Computed properties of Ti5CoSi2 (P-4m2)

Ti5CoSi2 was modelled from V5RuSi2 (P-4m2; itself a constructed crystal) by replacing Ru by Co, then replacing V by Ti.

We optimised the atoms and lattice with plane-wave r2SCAN in our DFT code, keeping the symmetry. For comparison we relaxed it with PBEsol (our DFT code), the machine-learned potential PET-OMat-S and MS0 (VASP).

Computing times, on virtual CPUs of a shared AMD EPYC server
Method | k-points | One run
r2SCAN (our DFT code) | 9×9×9 | 83 s on 1 CPU
PBEsol (our DFT code) | 9×9×9 | 47 s on 1 CPU
LAK (VASP) | 9×9×9 | not given
MS0 (VASP) | 9×9×9 | not given
PET-OMat-S | n/a | under 1 s on 1 CPU
One run is the wall time to compute the 8-atom cell from scratch, at fixed geometry with those k-points, plus any analysis of its bands, orbitals and charges, which differs between methods.

The properties listed below are for a state with no moment on Co. MS0 is the first meta-GGA “made simple”. The density of states is a broadened average over interpolated bands, and can be 20% or more from the value at the Fermi level itself.

Formation energy (eV/atom): r2SCAN gives −0.453, PBEsol gives −0.536, PET-OMat-S gives −0.487, MS0 gives −0.364
Volume per atom (Å³): r2SCAN gives 14.30, PBEsol gives 13.99, PET-OMat-S gives 14.58, MS0 gives 14.44
Bulk modulus (GPa): r2SCAN gives 150, PBEsol gives 154, PET-OMat-S gives 137
Density of states at E_F (states/eV per atom): r2SCAN gives 1.18, PBEsol gives 1.25, MS0 gives 1.26
Shear modulus (GPa): r2SCAN gives 56, PBEsol gives 58, PET-OMat-S gives 51
Debye temperature from elasticity (K): r2SCAN gives 454, PBEsol gives 459, PET-OMat-S gives 435
Highest phonon at Γ (cm⁻¹): PBEsol gives 339, PET-OMat-S gives 332

It has no band gap in r2SCAN, and the states at the Fermi level are mainly Ti d.

At 0 K, PBEsol finds no imaginary vibration at the zone centre.

The crystal is tetragonal (P-4m2). Its primitive cell in POSCAR format:
Ti5CoSi2
1.0
4.8445 0 0
0 4.8445 0
0 0 4.8744
Si Ti Co
2 5 1
Direct
0 0.5 0.7626
0.5 0 0.2374
0 0 0
0.245 0.5 0.2601
0.5 0.755 0.7399
0.755 0.5 0.2601
0.5 0.245 0.7399
0 0 0.5